Relaxed structures from a DFT study of the Σ7 (321)[-111] symmetric tilt grain boundary in fcc Al

They can include metastable forms and reference structures, such as a clean host or a free molecule. Learned potentials proposed many of the starting structures, and made any amorphous part.

One form of the boundary (Al54), relaxed in r2SCAN:
{"group": "P2_1", "cell": {"a": 4.892, "b": 29.648, "c": 6.316, "beta": 104.96}, "sites": [["Al", "2a", 0.0172, 0.2326, 0.9341], ["Al", "2a", 0.026, 0.8601, 0.4308], ["Al", "2a", 0.031, 0.9838, 0.9252], ["Al", "2a", 0.0327, 0.11, 0.4273], ["Al", "2a", 0.0792, 0.7709, 0.485], ["Al", "2a", 0.1084, 0.3947, 0.0077], ["Al", "2a", 0.1144, 0.5195, 0.5029], ["Al", "2a", 0.1162, 0.6452, 0.0006], ["Al", "2a", 0.171, 0.9483, 0.3558], ["Al", "2a", 0.1728, 0.0739, 0.8545], ["Al", "2a", 0.1734, 0.8166, 0.8706], ["Al", "2a", 0.1738, 0.1998, 0.3545], ["Al", "2a", 0.2535, 0.6811, 0.436], ["Al", "2a", 0.2558, 0.5556, 0.9307], ["Al", "2a", 0.2584, 0.4291, 0.4292], ["Al", "2a", 0.2623, 0.3107, 0.9369], ["Al", "2a", 0.3158, 0.038, 0.2835], ["Al", "2a", 0.3209, 0.1647, 0.7857], ["Al", "2a", 0.3221, 0.9094, 0.7845], ["Al", "2a", 0.3979, 0.5917, 0.3601], ["Al", "2a", 0.3999, 0.4653, 0.8592], ["Al", "2a", 0.409, 0.7253, 0.856], ["Al", "2a", 0.4146, 0.3294, 0.3836], ["Al", "2a", 0.4509, 0.8757, 0.2164], ["Al", "2a", 0.458, 0.0014, 0.7133], ["Al", "2a", 0.4597, 0.1285, 0.2098], ["Al", "2a", 0.479, 0.2542, 0.6931]]}

One form of the boundary (Al54), relaxed in r2SCAN:
{"group": "P2_1", "cell": {"a": 4.892, "b": 29.647, "c": 6.316, "beta": 104.96}, "sites": [["Al", "2a", 0.0172, 0.3523, 0.4341], ["Al", "2a", 0.0259, 0.7248, 0.9307], ["Al", "2a", 0.031, 0.6011, 0.4252], ["Al", "2a", 0.0326, 0.4749, 0.9273], ["Al", "2a", 0.0791, 0.814, 0.9849], ["Al", "2a", 0.1084, 0.1902, 0.5077], ["Al", "2a", 0.1145, 0.0654, 0.0029], ["Al", "2a", 0.1162, 0.9396, 0.5006], ["Al", "2a", 0.1709, 0.6366, 0.8558], ["Al", "2a", 0.1728, 0.511, 0.3545], ["Al", "2a", 0.1733, 0.7683, 0.3706], ["Al", "2a", 0.1738, 0.3851, 0.8545], ["Al", "2a", 0.2535, 0.9038, 0.936], ["Al", "2a", 0.2559, 0.0293, 0.4307], ["Al", "2a", 0.2584, 0.1558, 0.9292], ["Al", "2a", 0.2624, 0.2742, 0.4369], ["Al", "2a", 0.3157, 0.5469, 0.7835], ["Al", "2a", 0.3209, 0.4202, 0.2857], ["Al", "2a", 0.3221, 0.6755, 0.2844], ["Al", "2a", 0.3979, 0.9932, 0.8601], ["Al", "2a", 0.3999, 0.1196, 0.3592], ["Al", "2a", 0.409, 0.8595, 0.356], ["Al", "2a", 0.4147, 0.2555, 0.8836], ["Al", "2a", 0.4509, 0.7092, 0.7164], ["Al", "2a", 0.4579, 0.5835, 0.2133], ["Al", "2a", 0.4597, 0.4564, 0.7098], ["Al", "2a", 0.479, 0.3306, 0.1931]]}

One form of the boundary (Al52), relaxed in r2SCAN:
{"group": "P2_1", "cell": {"a": 4.892, "b": 28.639, "c": 6.316, "beta": 104.96}, "sites": [["Al", "2a", 0.0355, 0.8414, 0.5329], ["Al", "2a", 0.0358, 0.9722, 0.0345], ["Al", "2a", 0.0383, 0.1037, 0.5351], ["Al", "2a", 0.0433, 0.226, 0.0434], ["Al", "2a", 0.1056, 0.5095, 0.3931], ["Al", "2a", 0.111, 0.6392, 0.8861], ["Al", "2a", 0.1114, 0.378, 0.8978], ["Al", "2a", 0.1762, 0.9347, 0.461], ["Al", "2a", 0.1792, 0.0659, 0.9645], ["Al", "2a", 0.1917, 0.8076, 0.9538], ["Al", "2a", 0.1972, 0.2077, 0.4923], ["Al", "2a", 0.2455, 0.6751, 0.3248], ["Al", "2a", 0.2504, 0.4156, 0.322], ["Al", "2a", 0.2508, 0.5469, 0.8202], ["Al", "2a", 0.2692, 0.2849, 0.8064], ["Al", "2a", 0.2903, 0.7678, 0.375], ["Al", "2a", 0.3216, 0.0285, 0.3912], ["Al", "2a", 0.3249, 0.8982, 0.8885], ["Al", "2a", 0.3304, 0.1589, 0.89], ["Al", "2a", 0.3817, 0.3154, 0.2559], ["Al", "2a", 0.3905, 0.5837, 0.2507], ["Al", "2a", 0.392, 0.7206, 0.7633], ["Al", "2a", 0.3936, 0.4536, 0.7507], ["Al", "2a", 0.4581, 0.124, 0.3215], ["Al", "2a", 0.4631, 0.8609, 0.3238], ["Al", "2a", 0.465, 0.991, 0.8197]]}

One form of the boundary (Al106), relaxed in r2SCAN:
106
Lattice="11.5316 4.3147 0 -2.3063 4.3147 0 0 0 29.1341" pbc="T T T"
Al 2.239 5.406 0.34
Al 9.142 5.381 0.314
Al 2.231 2.63 0.866
Al 6.824 6.905 0.853
Al 6.828 4.13 1.39
Al -0.073 4.159 1.425
Al -0.074 1.384 1.922
Al 4.532 5.673 1.93
Al 4.532 2.921 2.482
Al 9.138 7.218 2.465
Al 9.137 4.442 2.971
Al 2.237 4.467 3.021
Al 2.243 1.701 3.549
Al 6.834 5.968 3.532
Al -0.077 3.221 4.08
Al 6.823 3.189 4.064
Al -0.074 0.485 4.539
Al 4.529 4.757 4.657
Al 9.143 6.277 5.124
Al 4.543 1.996 5.202
Al 9.125 3.502 5.597
Al 2.235 3.565 5.692
Al 6.83 5.01 6.196
Al -0.059 5.07 6.188
Al -0.134 2.367 6.839
Al 4.532 6.612 6.826
Al 9.125 8.255 7.077
Al 4.61 3.819 7.421
Al 9.102 5.218 7.804
Al 2.272 5.35 8.017
Al 2.263 2.545 8.197
Al 6.908 6.838 8.184
Al 9.447 7.275 9.426
Al 0.109 1.352 9.492
Al 4.698 5.694 9.482
Al 7.07 4.16 9.607
Al 0.308 4.233 9.731
Al 2.421 2.609 10.778
Al 7.015 6.886 10.781
Al 2.426 5.412 11.045
Al 9.26 5.282 11.165
Al 4.757 3.867 11.571
Al 9.3 8.249 11.83
Al 0.045 2.37 12.161
Al 4.68 6.654 12.164
Al 0.098 5.09 12.757
Al 6.988 5.052 12.766
Al 2.398 3.586 13.301
Al 9.295 3.541 13.359
Al 4.699 2.025 13.787
Al 9.302 6.31 13.833
Al 4.693 4.788 14.324
Al 0.088 0.503 14.399
Al 0.083 3.249 14.881
Al 6.986 3.224 14.907
Al 2.401 1.725 15.42
Al 6.995 6 15.433
Al 2.398 4.499 15.957
Al 9.298 4.47 15.992
Al 4.693 2.956 16.497
Al 9.299 7.245 16.489
Al 0.087 1.411 17.032
Al 4.694 5.708 17.049
Al 0.089 4.187 17.538
Al 6.988 4.162 17.589
Al 2.391 2.661 18.099
Al 6.982 6.928 18.116
Al 2.402 5.44 18.631
Al 9.302 5.408 18.647
Al 9.299 8.145 19.106
Al 4.696 3.872 19.224
Al 0.082 2.352 19.691
Al 4.682 6.633 19.769
Al 0.1 5.127 20.164
Al 6.99 5.064 20.259
Al 2.395 3.619 20.763
Al 9.285 3.56 20.755
Al 4.694 2.018 21.393
Al 9.36 6.262 21.406
Al 0.101 0.374 21.644
Al 4.615 4.81 21.989
Al 0.124 3.411 22.371
Al 6.953 3.279 22.584
Al 2.317 1.792 22.751
Al 6.962 6.084 22.764
Al -0.222 1.355 23.993
Al 4.527 2.936 24.049
Al 9.116 7.277 24.059
Al 2.155 4.47 24.174
Al 8.917 4.397 24.298
Al 2.21 1.743 25.348
Al 6.805 6.02 25.345
Al 6.799 3.217 25.612
Al -0.035 3.347 25.732
Al 4.468 4.762 26.138
Al -0.075 0.381 26.397
Al 4.545 1.976 26.731
Al 9.18 6.259 26.728
Al 9.128 3.54 27.324
Al 2.237 3.578 27.333
Al 6.828 5.044 27.868
Al -0.069 5.088 27.926
Al -0.077 2.32 28.4
Al 4.527 6.604 28.354
Al 4.533 3.842 28.891
Al 9.137 8.127 28.966

One form of the boundary (Al52), relaxed in r2SCAN:
{"group": "P2_1", "cell": {"a": 4.892, "b": 28.639, "c": 6.316, "beta": 104.96}, "sites": [["Al", "2a", 0.0349, 0.4836, 0.1802], ["Al", "2a", 0.0367, 0.3534, 0.6761], ["Al", "2a", 0.0417, 0.6166, 0.6785], ["Al", "2a", 0.1066, 0.9462, 0.2494], ["Al", "2a", 0.1081, 0.2131, 0.2367], ["Al", "2a", 0.1096, 0.0762, 0.7493], ["Al", "2a", 0.1184, 0.8079, 0.7442], ["Al", "2a", 0.1695, 0.6515, 0.1099], ["Al", "2a", 0.175, 0.3907, 0.1114], ["Al", "2a", 0.1783, 0.5211, 0.6088], ["Al", "2a", 0.2096, 0.2603, 0.625], ["Al", "2a", 0.2309, 0.7775, 0.1936], ["Al", "2a", 0.2493, 0.0394, 0.1798], ["Al", "2a", 0.2497, 0.9082, 0.6781], ["Al", "2a", 0.2546, 0.1677, 0.6753], ["Al", "2a", 0.3028, 0.7002, 0.5077], ["Al", "2a", 0.3082, 0.3001, 0.0462], ["Al", "2a", 0.3207, 0.5585, 0.0354], ["Al", "2a", 0.3236, 0.4273, 0.5389], ["Al", "2a", 0.3887, 0.8706, 0.1023], ["Al", "2a", 0.3891, 0.1317, 0.114], ["Al", "2a", 0.3945, 0.0021, 0.607], ["Al", "2a", 0.4566, 0.7186, 0.9566], ["Al", "2a", 0.4616, 0.5963, 0.4649], ["Al", "2a", 0.464, 0.4647, 0.9655], ["Al", "2a", 0.4644, 0.334, 0.467]]}

One form of the boundary (Al52), relaxed in r2SCAN:
{"group": "P2_1", "cell": {"a": 4.892, "b": 28.639, "c": 6.316, "beta": 104.96}, "sites": [["Al", "2a", 0.0352, 0.8024, 0.0328], ["Al", "2a", 0.0356, 0.9332, 0.5344], ["Al", "2a", 0.038, 0.0647, 0.035], ["Al", "2a", 0.0431, 0.187, 0.5433], ["Al", "2a", 0.1059, 0.4705, 0.8932], ["Al", "2a", 0.1113, 0.6002, 0.3862], ["Al", "2a", 0.1117, 0.3391, 0.3979], ["Al", "2a", 0.1759, 0.8957, 0.9609], ["Al", "2a", 0.1789, 0.0269, 0.4644], ["Al", "2a", 0.1914, 0.7686, 0.4537], ["Al", "2a", 0.197, 0.1687, 0.9923], ["Al", "2a", 0.2457, 0.6361, 0.8249], ["Al", "2a", 0.2507, 0.3766, 0.8221], ["Al", "2a", 0.2511, 0.5079, 0.3203], ["Al", "2a", 0.2694, 0.2459, 0.3066], ["Al", "2a", 0.2902, 0.7288, 0.8749], ["Al", "2a", 0.3213, 0.9895, 0.8911], ["Al", "2a", 0.3246, 0.8592, 0.3884], ["Al", "2a", 0.3301, 0.1199, 0.3899], ["Al", "2a", 0.382, 0.2764, 0.756], ["Al", "2a", 0.3908, 0.5447, 0.7508], ["Al", "2a", 0.3922, 0.6816, 0.2633], ["Al", "2a", 0.3938, 0.4147, 0.2508], ["Al", "2a", 0.4578, 0.0851, 0.8214], ["Al", "2a", 0.4629, 0.8219, 0.8237], ["Al", "2a", 0.4647, 0.952, 0.3196]]}

The boundary's supercell (Al208), relaxed in r2SCAN:
208
Lattice="9.2253 -4.3147 0 9.2253 8.6294 0 0 0 28.6391" pbc="T T T"
Al 5.572 -1.549 0.257
Al 3.265 2.766 0.257
Al 10.184 2.765 0.257
Al 7.878 7.08 0.257
Al 3.261 -0.009 0.796
Al 10.179 -0.009 0.796
Al 7.873 4.306 0.796
Al 14.792 4.306 0.796
Al 10.172 -2.785 1.323
Al 7.866 1.53 1.323
Al 14.785 1.53 1.323
Al 12.478 5.845 1.323
Al 7.882 -1.235 1.867
Al 5.576 3.08 1.867
Al 12.495 3.08 1.866
Al 10.189 7.395 1.866
Al 5.561 0.304 2.413
Al 12.479 0.304 2.413
Al 10.173 4.619 2.413
Al 17.092 4.619 2.413
Al 5.562 -2.436 2.907
Al 3.256 1.879 2.906
Al 10.175 1.879 2.907
Al 7.869 6.194 2.907
Al 3.275 -0.924 3.487
Al 10.194 -0.924 3.487
Al 7.888 3.391 3.487
Al 14.807 3.391 3.487
Al 0.929 0.612 3.986
Al 7.848 0.612 3.986
Al 5.541 4.926 3.986
Al 12.46 4.927 3.986
Al 7.867 -2.146 4.534
Al 5.561 2.169 4.534
Al 12.48 2.169 4.534
Al 10.173 6.484 4.534
Al 5.54 -0.53 5.27
Al 12.459 -0.53 5.271
Al 10.153 3.785 5.27
Al 17.072 3.785 5.27
Al 3.251 1.043 5.502
Al 10.17 1.044 5.502
Al 7.864 5.358 5.502
Al 14.783 5.358 5.502
Al 10.139 -1.983 6.174
Al 7.833 2.332 6.174
Al 14.752 2.332 6.175
Al 12.446 6.646 6.174
Al 1.069 -0.367 6.649
Al 7.988 -0.367 6.649
Al 5.681 3.948 6.649
Al 12.6 3.947 6.649
Al 3.715 0.04 7.86
Al 10.634 0.04 7.86
Al 8.327 4.355 7.86
Al 15.246 4.355 7.86
Al 5.91 -1.555 7.993
Al 3.605 2.76 7.993
Al 10.523 2.76 7.993
Al 8.217 7.075 7.993
Al 8.443 -2.996 8.345
Al 6.137 1.318 8.345
Al 13.056 1.319 8.347
Al 10.75 5.633 8.346
Al 1.345 -0.305 9.308
Al 8.264 -0.305 9.308
Al 5.958 4.01 9.308
Al 12.877 4.01 9.308
Al 10.576 -1.865 9.773
Al 8.269 2.449 9.773
Al 15.188 2.45 9.774
Al 12.882 6.764 9.774
Al 3.669 1.015 10.338
Al 10.588 1.015 10.338
Al 8.282 5.33 10.338
Al 15.201 5.33 10.338
Al 5.943 -0.554 10.769
Al 12.862 -0.554 10.77
Al 10.556 3.761 10.769
Al 17.475 3.761 10.77
Al 8.266 -2.139 11.35
Al 5.96 2.175 11.35
Al 12.879 2.175 11.35
Al 10.572 6.49 11.35
Al 1.348 0.637 11.922
Al 8.267 0.637 11.922
Al 5.961 4.952 11.922
Al 12.88 4.952 11.922
Al 3.658 -0.899 12.432
Al 10.577 -0.899 12.432
Al 8.27 3.416 12.432
Al 15.189 3.416 12.432
Al 5.963 -2.432 12.98
Al 3.657 1.883 12.98
Al 10.576 1.883 12.98
Al 8.27 6.197 12.98
Al 5.959 0.325 13.496
Al 12.878 0.325 13.496
Al 10.571 4.64 13.497
Al 17.49 4.64 13.497
Al 8.276 -1.22 14.043
Al 5.97 3.095 14.043
Al 12.889 3.095 14.043
Al 10.582 7.41 14.043
Al 10.572 -2.766 14.577
Al 8.266 1.549 14.577
Al 15.185 1.549 14.577
Al 12.879 5.864 14.577
Al 3.658 0.009 15.115
Al 10.577 0.009 15.115
Al 8.271 4.324 15.115
Al 15.19 4.324 15.115
Al 5.972 -1.53 15.643
Al 3.666 2.785 15.643
Al 10.585 2.784 15.643
Al 8.279 7.099 15.643
Al 8.262 -3.08 16.186
Al 5.956 1.235 16.186
Al 12.875 1.234 16.186
Al 10.568 5.549 16.186
Al 1.358 -0.304 16.733
Al 8.277 -0.304 16.733
Al 5.971 4.011 16.733
Al 12.89 4.011 16.733
Al 10.582 -1.879 17.226
Al 8.276 2.436 17.226
Al 15.195 2.436 17.226
Al 12.888 6.75 17.226
Al 3.644 0.924 17.806
Al 10.563 0.924 17.806
Al 8.256 5.239 17.806
Al 15.175 5.239 17.806
Al 5.99 -0.612 18.306
Al 12.909 -0.612 18.306
Al 10.603 3.703 18.305
Al 17.522 3.703 18.305
Al 8.277 -2.169 18.853
Al 5.97 2.146 18.854
Al 12.89 2.146 18.853
Al 10.583 6.461 18.853
Al 1.379 0.53 19.59
Al 8.298 0.53 19.59
Al 5.992 4.845 19.591
Al 12.91 4.845 19.589
Al 3.668 -1.044 19.821
Al 10.587 -1.043 19.821
Al 8.281 3.271 19.821
Al 15.199 3.271 19.821
Al 6.005 -2.332 20.494
Al 3.698 1.983 20.494
Al 10.617 1.983 20.494
Al 8.311 6.298 20.494
Al 5.85 0.367 20.969
Al 12.769 0.367 20.969
Al 10.463 4.682 20.968
Al 17.382 4.682 20.969
Al 3.204 -0.04 22.18
Al 10.123 -0.04 22.179
Al 7.816 4.275 22.179
Al 14.736 4.275 22.18
Al 10.234 -2.76 22.312
Al 7.928 1.555 22.313
Al 14.846 1.555 22.313
Al 12.54 5.87 22.312
Al 7.701 -1.319 22.665
Al 5.395 2.996 22.666
Al 12.313 2.996 22.664
Al 10.007 7.311 22.665
Al 5.574 0.305 23.628
Al 12.493 0.305 23.628
Al 10.186 4.619 23.628
Al 17.105 4.619 23.628
Al 5.569 -2.449 24.093
Al 3.262 1.865 24.093
Al 10.181 1.865 24.093
Al 7.875 6.18 24.093
Al 3.25 -1.015 24.658
Al 10.168 -1.015 24.658
Al 7.862 3.3 24.657
Al 14.781 3.3 24.658
Al 0.976 0.554 25.089
Al 7.895 0.554 25.089
Al 5.588 4.869 25.089
Al 12.508 4.868 25.089
Al 7.878 -2.176 25.669
Al 5.572 2.139 25.669
Al 12.491 2.139 25.669
Al 10.184 6.454 25.669
Al 5.571 -0.637 26.241
Al 12.49 -0.637 26.241
Al 10.184 3.677 26.241
Al 17.102 3.677 26.241
Al 3.261 0.899 26.752
Al 10.18 0.899 26.752
Al 7.874 5.214 26.752
Al 14.793 5.214 26.752
Al 10.181 -1.883 27.3
Al 7.875 2.432 27.299
Al 14.794 2.432 27.3
Al 12.487 6.747 27.299
Al 0.96 -0.325 27.816
Al 7.879 -0.325 27.816
Al 5.573 3.989 27.816
Al 12.492 3.989 27.816
Al 7.868 -3.095 28.363
Al 5.562 1.22 28.363
Al 12.481 1.22 28.363
Al 10.175 5.534 28.363

The boundary's supercell (Al206), relaxed in r2SCAN:
206
Lattice="9.2253 -4.3147 0 9.2253 8.6294 0 0 0 28.6391" pbc="T T T"
Al 7.932 6.969 0.238
Al 5.626 -1.652 0.252
Al 3.328 2.667 0.257
Al 10.238 2.652 0.28
Al 3.316 -0.11 0.798
Al 10.237 -0.109 0.822
Al 7.928 4.198 0.788
Al 14.841 4.195 0.794
Al 10.227 -2.884 1.34
Al 7.935 1.429 1.33
Al 14.844 1.419 1.324
Al 12.532 5.736 1.312
Al 7.941 -1.34 1.862
Al 5.637 2.976 1.872
Al 12.543 2.963 1.876
Al 10.244 7.284 1.865
Al 5.631 0.198 2.411
Al 12.528 0.197 2.432
Al 10.223 4.5 2.407
Al 17.143 4.505 2.397
Al 5.62 -2.548 2.886
Al 3.322 1.774 2.901
Al 7.922 6.078 2.891
Al 10.238 1.73 3.02
Al 3.327 -1.038 3.477
Al 7.949 3.263 3.512
Al 14.841 3.258 3.488
Al 10.252 -1.018 3.558
Al 0.987 0.504 4
Al 7.939 0.516 4.029
Al 5.594 4.813 4.017
Al 12.517 4.825 3.99
Al 7.943 -2.274 4.523
Al 5.64 2.051 4.545
Al 10.25 6.345 4.54
Al 12.514 2.032 4.586
Al 5.587 -0.659 5.197
Al 10.234 3.585 5.215
Al 17.133 3.647 5.212
Al 12.459 -0.619 5.293
Al 3.305 0.937 5.472
Al 7.941 5.228 5.47
Al 14.842 5.236 5.461
Al 14.836 2.235 6.248
Al 12.533 6.583 6.215
Al 10.205 -2.104 6.285
Al 8.077 2.179 6.304
Al 1.093 -0.503 6.64
Al 8.008 -0.524 6.603
Al 5.766 3.781 6.637
Al 12.632 3.859 6.644
Al 10.535 0.259 7.507
Al 3.657 0.082 7.878
Al 8.236 4.417 7.889
Al 15.176 4.394 7.877
Al 5.86 -1.488 7.985
Al 3.532 2.854 7.98
Al 10.462 2.908 8.012
Al 8.158 7.14 7.996
Al 12.959 1.394 8.346
Al 8.341 -2.944 8.413
Al 6.046 1.394 8.404
Al 10.668 5.723 8.401
Al 1.288 -0.19 9.3
Al 8.222 -0.183 9.251
Al 5.881 4.114 9.298
Al 12.818 4.111 9.309
Al 10.526 -1.713 9.651
Al 8.209 2.536 9.792
Al 15.125 2.523 9.793
Al 12.83 6.844 9.798
Al 10.549 1.085 10.219
Al 3.61 1.117 10.328
Al 15.15 5.421 10.34
Al 8.223 5.417 10.353
Al 5.901 -0.462 10.76
Al 12.807 -0.462 10.764
Al 10.499 3.84 10.782
Al 17.419 3.847 10.778
Al 8.229 -2.033 11.317
Al 12.812 2.264 11.344
Al 5.907 2.271 11.351
Al 10.518 6.59 11.352
Al 8.223 0.731 11.914
Al 1.295 0.755 11.897
Al 5.9 5.042 11.928
Al 12.827 5.043 11.935
Al 3.606 -0.797 12.436
Al 10.522 -0.793 12.389
Al 8.212 3.51 12.447
Al 15.132 3.511 12.44
Al 5.917 -2.331 12.973
Al 3.6 1.988 12.974
Al 10.516 1.969 12.956
Al 8.213 6.291 12.997
Al 5.913 0.428 13.495
Al 12.816 0.424 13.493
Al 10.512 4.736 13.498
Al 17.436 4.744 13.493
Al 8.227 -1.112 14.034
Al 12.826 3.192 14.046
Al 10.528 7.518 14.033
Al 5.912 3.198 14.054
Al 10.519 -2.655 14.558
Al 15.123 1.648 14.576
Al 8.213 1.663 14.599
Al 12.825 5.967 14.571
Al 3.61 0.12 15.114
Al 10.522 0.117 15.108
Al 8.213 4.424 15.141
Al 15.135 4.425 15.117
Al 5.918 -1.421 15.631
Al 3.607 2.895 15.644
Al 10.515 2.885 15.649
Al 8.224 7.199 15.66
Al 8.207 -2.969 16.185
Al 12.814 1.339 16.192
Al 5.908 1.352 16.196
Al 10.51 5.654 16.181
Al 1.307 -0.19 16.717
Al 8.227 -0.186 16.726
Al 12.82 4.116 16.73
Al 5.923 4.118 16.752
Al 10.528 -1.763 17.211
Al 15.128 2.54 17.221
Al 12.831 6.863 17.206
Al 8.213 2.585 17.34
Al 3.61 1.056 17.808
Al 10.501 1.052 17.831
Al 15.123 5.353 17.797
Al 8.199 5.332 17.877
Al 5.934 -0.51 18.309
Al 12.856 -0.499 18.337
Al 10.511 3.799 18.349
Al 17.463 3.811 18.32
Al 10.508 6.589 18.843
Al 8.201 -2.031 18.86
Al 5.937 2.283 18.906
Al 12.81 2.264 18.864
Al 1.317 0.667 19.532
Al 8.217 0.73 19.535
Al 12.863 4.974 19.516
Al 5.991 4.934 19.612
Al 3.609 -0.921 19.781
Al 10.51 -0.913 19.79
Al 15.146 3.377 19.792
Al 5.917 -2.268 20.534
Al 3.615 2.08 20.568
Al 10.373 2.135 20.624
Al 8.245 6.418 20.605
Al 10.443 4.838 20.922
Al 5.818 0.456 20.963
Al 12.685 0.534 20.956
Al 17.358 4.818 20.96
Al 7.916 4.056 21.826
Al 3.275 -0.079 22.196
Al 10.214 -0.102 22.209
Al 14.794 4.233 22.197
Al 10.293 -2.826 22.315
Al 7.988 1.407 22.331
Al 14.919 1.461 22.299
Al 12.59 5.803 22.304
Al 7.783 -1.408 22.72
Al 5.492 2.921 22.665
Al 12.405 2.921 22.723
Al 10.109 7.258 22.732
Al 5.633 0.204 23.629
Al 12.569 0.201 23.617
Al 10.228 4.498 23.571
Al 17.162 4.505 23.619
Al 7.924 6.028 23.97
Al 5.621 -2.53 24.117
Al 3.325 1.791 24.113
Al 10.241 1.778 24.112
Al 7.902 3.23 24.539
Al 14.841 3.198 24.647
Al 3.301 -1.106 24.66
Al 10.228 -1.102 24.672
Al 1.031 0.468 25.098
Al 7.951 0.475 25.101
Al 5.644 4.777 25.083
Al 12.55 4.777 25.079
Al 10.222 6.347 25.637
Al 7.932 -2.275 25.671
Al 12.544 2.044 25.671
Al 5.638 2.051 25.664
Al 12.551 -0.727 26.247
Al 10.228 3.584 26.234
Al 17.156 3.56 26.216
Al 5.623 -0.729 26.255
Al 7.928 5.108 26.709
Al 3.318 0.804 26.759
Al 10.238 0.805 26.766
Al 14.845 5.111 26.756
Al 10.238 -1.977 27.316
Al 7.934 2.346 27.275
Al 14.85 2.327 27.293
Al 12.533 6.646 27.293
Al 1.015 -0.429 27.812
Al 7.938 -0.422 27.818
Al 5.634 3.891 27.813
Al 12.537 3.886 27.815
Al 7.923 -3.203 28.352
Al 5.624 1.123 28.365
Al 12.539 1.117 28.374
Al 10.224 5.427 28.353
